Relaxed crystal structures

Rb2ZnMn2S4 (P42/nnm), relaxed in r2SCAN:
{"group": "P4_2/nnm", "origin": 1, "cell": {"a": 5.726, "c": 13.537}, "sites": [["Rb", "4f", 0.75, 0.75, 0.75], ["Mn", "4c", 0, 0.5, 0], ["Zn", "2a", 0, 0, 0], ["S", "8m", 0.2396, 0.2396, 0.0983]]}

RbMnO2 (Pnma), relaxed in r2SCAN:
{"group": "Pnma", "cell": {"a": 6.245, "b": 6.073, "c": 7.39}, "sites": [["Rb", "4c", 0.1199, 0.25, 0.3641], ["Mn", "4c", 0.0627, 0.25, 0.8641], ["O", "4a", 0, 0, 0], ["O", "4c", 0.3585, 0.25, 0.8251]]}

RbMn2PTe (I4mm), relaxed in r2SCAN:
{"group": "I4mm", "cell": {"a": 4.229, "c": 14.979}, "sites": [["Rb", "2a", 0, 0, 0.968], ["Mn", "4b", 0, 0.5, 0.2468], ["P", "2a", 0, 0, 0.329], ["Te", "2a", 0, 0, 0.6287]]}

RbMn2NTe (I4mm), relaxed in r2SCAN:
{"group": "I4mm", "cell": {"a": 3.915, "c": 14.668}, "sites": [["Rb", "2a", 0, 0, 0.939], ["Mn", "4b", 0, 0.5, 0.2322], ["N", "2a", 0, 0, 0.2752], ["Te", "2a", 0, 0, 0.5997]]}

RbMn2SbS (I4mm), relaxed in r2SCAN:
{"group": "I4mm", "cell": {"a": 4.236, "c": 14.731}, "sites": [["Rb", "2a", 0, 0, 0.9569], ["Mn", "4b", 0, 0.5, 0.2225], ["S", "2a", 0, 0, 0.3101], ["Sb", "2a", 0, 0, 0.6095]]}

RbMn2SbO (I4mm), relaxed in r2SCAN:
{"group": "I4mm", "cell": {"a": 3.974, "c": 14.558}, "sites": [["Rb", "2a", 0, 0, 0.961], ["Mn", "4b", 0, 0.5, 0.2419], ["O", "2a", 0, 0, 0.2947], ["Sb", "2a", 0, 0, 0.6178]]}

RbMn2PPo (I4mm), relaxed in r2SCAN:
{"group": "I4mm", "cell": {"a": 4.266, "c": 15.257}, "sites": [["Rb", "2a", 0, 0, 0.9635], ["Mn", "4b", 0, 0.5, 0.2497], ["P", "2a", 0, 0, 0.3293], ["Po", "2a", 0, 0, 0.6261]]}

RbMn2AsPo (I4mm), relaxed in r2SCAN:
{"group": "I4mm", "cell": {"a": 4.342, "c": 15.347}, "sites": [["Rb", "2a", 0, 0, 0.9635], ["Mn", "4b", 0, 0.5, 0.2445], ["As", "2a", 0, 0, 0.3318], ["Po", "2a", 0, 0, 0.6234]]}

RbMn2AsPo (I4mm), relaxed in PBEsol:
{"group": "I4mm", "cell": {"a": 4.127, "c": 15.264}, "sites": [["Rb", "2a", 0, 0, 0.9688], ["Mn", "4b", 0, 0.5, 0.2521], ["As", "2a", 0, 0, 0.3407], ["Po", "2a", 0, 0, 0.6328]]}

RbMn2PTe (I4mm), relaxed in PBEsol:
{"group": "I4mm", "cell": {"a": 4.008, "c": 14.771}, "sites": [["Rb", "2a", 0, 0, 0.9688], ["Mn", "4b", 0, 0.5, 0.2503], ["P", "2a", 0, 0, 0.3328], ["Te", "2a", 0, 0, 0.6344]]}

RbMn2AsPo (Cmcm), relaxed in r2SCAN:
{"group": "Cmcm", "cell": {"a": 6.346, "b": 15.047, "c": 6.14}, "sites": [["Rb", "4c", 0, 0.7517, 0.25], ["Mn", "8e", 0.2232, 0, 0], ["As", "4c", 0, 0.0959, 0.25], ["Po", "4c", 0, 0.389, 0.25]]}

RbMn2AsPo (P4/nmm), relaxed in r2SCAN:
{"group": "P4/nmm", "origin": 1, "cell": {"a": 4.327, "c": 15.319}, "sites": [["Rb", "2c", 0, 0.5, 0.7941], ["Mn", "2a", 0, 0, 0], ["Mn", "2b", 0, 0, 0.5], ["As", "2c", 0, 0.5, 0.0904], ["Po", "2c", 0, 0.5, 0.382]]}
